Relaxed structures: P6/mmm NdGa2(10-11) on P-3m1 Cs2PtC2(10-10)

5 cells of NdGa2(10-11) on 4 of Cs2PtC2(10-10), with [10-1-2] along [1-210]; the film is strained by −0.1% and −1.7% in the plane and +0.8% along its normal. The learned potential PET-MAD placed the film on the substrate, for up to three pairs of terminations. DFT then relaxed up to 6 Å on each side of the interface, with the rest of the substrate held and the rest of the film rigid, and the same atoms of each slab alone.

The interface (40 C, 40 Cs, 50 Ga, 25 Nd and 20 Pt atoms), relaxed in r2SCAN+rVV10:
175
Lattice="0 11.2763 0 -10.3974 -5.6382 0 0 0 51.2" pbc="T T F"
Cs -6.789 -2.799 6.526
Cs -6.789 2.84 6.526
Cs -1.591 2.84 6.526
Cs -1.591 8.478 6.526
Pt -10.108 0.009 8.087
C -8.142 0.009 8.098
C -6.875 0.014 8.118
Pt -4.909 0.01 8.087
C -2.943 0.009 8.098
C -1.677 0.014 8.118
Pt -10.108 5.648 8.087
C -8.142 5.647 8.098
Pt -4.909 5.648 8.087
C -2.943 5.647 8.098
C -6.875 5.652 8.118
C -1.677 5.652 8.118
Cs -8.965 -2.815 9.772
Cs -8.965 2.823 9.772
Cs -3.767 2.823 9.772
Cs -3.767 8.461 9.772
Cs -6.638 0 11.34
Cs -1.439 0 11.34
Cs -6.638 5.638 11.34
Cs -1.439 5.638 11.34
C -8.433 -2.819 12.968
C -7.163 -2.819 12.968
Pt -5.199 -2.819 12.968
C -8.433 2.819 12.968
C -7.163 2.819 12.968
Pt -5.199 2.819 12.968
C -3.234 2.819 12.968
C -1.965 2.819 12.968
Pt 0 2.819 12.968
C -3.234 8.457 12.968
C -1.965 8.457 12.968
Pt 0 8.457 12.968
Cs -8.958 0 14.595
Cs -3.76 0 14.595
Cs -8.958 5.638 14.595
Cs -3.76 5.638 14.595
Cs -6.638 -2.819 16.223
Cs -6.638 2.819 16.223
Cs -1.439 2.819 16.223
Cs -1.439 8.457 16.223
C -8.433 0 17.851
C -7.163 0 17.851
Pt -5.199 0 17.851
C -3.234 0 17.851
C -1.965 0 17.851
Pt 0 0 17.851
C -8.433 5.638 17.851
C -7.163 5.638 17.851
Pt -5.199 5.638 17.851
C -3.234 5.638 17.851
C -1.965 5.638 17.851
Pt 0 5.638 17.851
Cs -8.958 -2.819 19.478
Cs -8.958 2.819 19.478
Cs -3.76 2.819 19.478
Cs -3.76 8.457 19.478
Cs -6.638 0 21.106
Cs -1.439 0 21.106
Cs -6.638 5.638 21.106
Cs -1.439 5.638 21.106
C -8.433 -2.819 22.733
C -7.163 -2.819 22.733
Pt -5.199 -2.819 22.733
C -8.433 2.819 22.733
C -7.163 2.819 22.733
Pt -5.199 2.819 22.733
C -3.234 2.819 22.733
C -1.965 2.819 22.733
Pt 0 2.819 22.733
C -3.234 8.457 22.733
C -1.965 8.457 22.733
Pt 0 8.457 22.733
Cs -3.77 0.004 24.349
Cs -8.979 -0.014 24.364
Cs -8.985 5.638 24.355
Cs -3.776 5.62 24.365
Cs -6.614 -2.849 25.962
Cs -6.718 2.797 25.999
Cs -1.452 2.799 26.02
Cs -1.477 8.428 25.969
Pt -5.348 -0.05 27.567
C -3.381 -0.05 27.566
C -8.582 -0.028 27.593
C -7.311 -0.037 27.597
C -2.111 -0.041 27.589
Pt -0.147 -0.043 27.578
C -8.58 5.592 27.58
C -7.31 5.606 27.604
Pt -5.347 5.62 27.601
C -3.382 5.616 27.605
C -2.112 5.614 27.626
Pt -0.149 5.613 27.61
Cs -8.712 -2.873 29.233
Cs -3.885 2.759 29.211
Cs -9.094 2.778 29.279
Cs -3.605 8.426 29.284
Ga -1.264 8.92 32.55
Ga -5.437 -2.34 32.591
Ga -7.493 3.314 32.615
Ga -9.591 -2.29 32.682
Ga -3.34 3.361 32.697
Nd -5.443 5.47 32.933
Nd -1.255 5.478 32.913
Nd -7.477 -0.173 32.953
Nd -3.334 -0.192 32.98
Nd -9.598 5.451 32.969
Ga -7.511 -3.391 33.365
Ga -5.422 2.25 33.364
Ga -1.27 2.246 33.361
Ga -9.585 2.255 33.369
Ga -3.349 7.892 33.367
Ga -9.584 0.574 35.205
Ga -5.424 0.598 35.23
Ga -1.264 0.604 35.237
Ga -7.502 6.23 35.226
Ga -3.343 6.205 35.197
Nd -1.27 8.643 35.748
Nd -9.584 -2.64 35.788
Nd -5.424 -2.634 35.759
Nd -7.51 3.002 35.767
Nd -3.349 2.996 35.793
Ga -3.342 -0.15 36.239
Ga -7.503 -0.14 36.241
Ga -9.578 5.49 36.24
Ga -5.417 5.503 36.244
Ga -1.262 5.509 36.246
Ga -7.501 -1.771 38.05
Ga -3.342 -1.771 38.05
Ga -9.581 3.867 38.05
Ga -5.422 3.867 38.05
Ga -1.263 3.867 38.05
Nd -9.581 0.648 38.522
Nd -5.422 0.648 38.522
Nd -1.263 0.648 38.522
Nd -7.501 6.286 38.522
Nd -3.342 6.286 38.522
Ga -9.581 -2.571 38.995
Ga -5.422 -2.571 38.995
Ga -7.501 3.068 38.995
Ga -3.342 3.068 38.995
Ga -1.263 8.706 38.995
Ga -9.586 -4.136 40.915
Ga -7.507 1.502 40.915
Ga -3.348 1.502 40.915
Ga -5.427 7.14 40.915
Ga -1.268 7.14 40.915
Nd -7.496 -1.667 41.31
Nd -3.337 -1.667 41.31
Nd -9.575 3.971 41.31
Nd -5.416 3.971 41.31
Nd -1.257 3.971 41.31
Ga -9.586 0.823 42.016
Ga -5.427 0.823 42.016
Ga -1.268 0.823 42.016
Ga -7.507 6.461 42.016
Ga -3.348 6.461 42.016
Ga -9.586 -0.981 43.773
Ga -5.427 -0.981 43.773
Ga -7.506 4.658 43.773
Ga -3.347 4.658 43.773
Ga -1.268 10.296 43.773
Nd -9.585 -4.191 44.317
Nd -7.505 1.447 44.317
Nd -3.346 1.447 44.317
Nd -5.426 7.085 44.317
Nd -1.267 7.085 44.317
Ga -7.506 -2.005 44.552
Ga -9.586 3.633 44.552
Ga -5.427 3.633 44.552
Ga -1.268 3.633 44.552
Ga -3.347 9.271 44.552

The strained slab of P6/mmm NdGa2(10-11) alone (50 Ga and 25 Nd atoms), relaxed in r2SCAN+rVV10:
75
Lattice="0 11.2763 0 -10.3974 -5.6382 0 0 0 25.6" pbc="T T F"
Ga -9.591 -2.344 6.876
Ga -5.432 -2.344 6.876
Ga -7.512 3.295 6.876
Ga -3.353 3.295 6.876
Ga -1.274 8.933 6.876
Nd -7.507 -0.183 7.215
Nd -3.348 -0.183 7.214
Nd -9.586 5.455 7.214
Nd -5.427 5.455 7.214
Nd -1.268 5.455 7.215
Ga -7.515 -3.378 7.669
Ga -9.595 2.26 7.669
Ga -5.436 2.26 7.67
Ga -1.277 2.26 7.669
Ga -3.356 7.898 7.669
Ga -9.587 0.553 9.474
Ga -5.428 0.553 9.474
Ga -1.269 0.553 9.473
Ga -7.508 6.191 9.473
Ga -3.349 6.191 9.474
Nd -9.596 -2.644 10.056
Nd -5.437 -2.644 10.056
Nd -7.517 2.994 10.056
Nd -3.358 2.995 10.056
Nd -1.278 8.633 10.056
Ga -7.506 -0.161 10.502
Ga -3.347 -0.161 10.501
Ga -9.586 5.477 10.501
Ga -5.427 5.477 10.502
Ga -1.268 5.478 10.502
Ga -7.508 -1.757 12.333
Ga -3.349 -1.757 12.333
Ga -9.588 3.881 12.333
Ga -5.429 3.881 12.333
Ga -1.27 3.881 12.333
Nd -9.588 0.663 12.806
Nd -5.429 0.663 12.806
Nd -1.27 0.663 12.806
Nd -7.508 6.301 12.806
Nd -3.349 6.301 12.806
Ga -9.588 -2.556 13.278
Ga -5.429 -2.556 13.278
Ga -7.508 3.082 13.278
Ga -3.349 3.082 13.278
Ga -1.27 8.72 13.278
Ga -9.593 -4.122 15.199
Ga -7.514 1.516 15.199
Ga -3.355 1.516 15.199
Ga -5.434 7.154 15.199
Ga -1.275 7.154 15.199
Nd -7.503 -1.653 15.593
Nd -3.344 -1.653 15.593
Nd -9.582 3.985 15.593
Nd -5.423 3.985 15.593
Nd -1.264 3.985 15.593
Ga -9.593 0.837 16.3
Ga -5.434 0.837 16.3
Ga -1.275 0.837 16.3
Ga -7.514 6.476 16.3
Ga -3.355 6.476 16.3
Ga -9.593 -0.966 18.056
Ga -5.434 -0.966 18.056
Ga -7.514 4.672 18.056
Ga -3.355 4.672 18.056
Ga -1.275 10.31 18.056
Nd -9.592 -4.177 18.6
Nd -7.512 1.461 18.6
Nd -3.353 1.461 18.6
Nd -5.433 7.1 18.6
Nd -1.274 7.1 18.6
Ga -7.514 -1.991 18.835
Ga -9.593 3.647 18.835
Ga -5.434 3.647 18.835
Ga -1.275 3.647 18.835
Ga -3.355 9.285 18.835
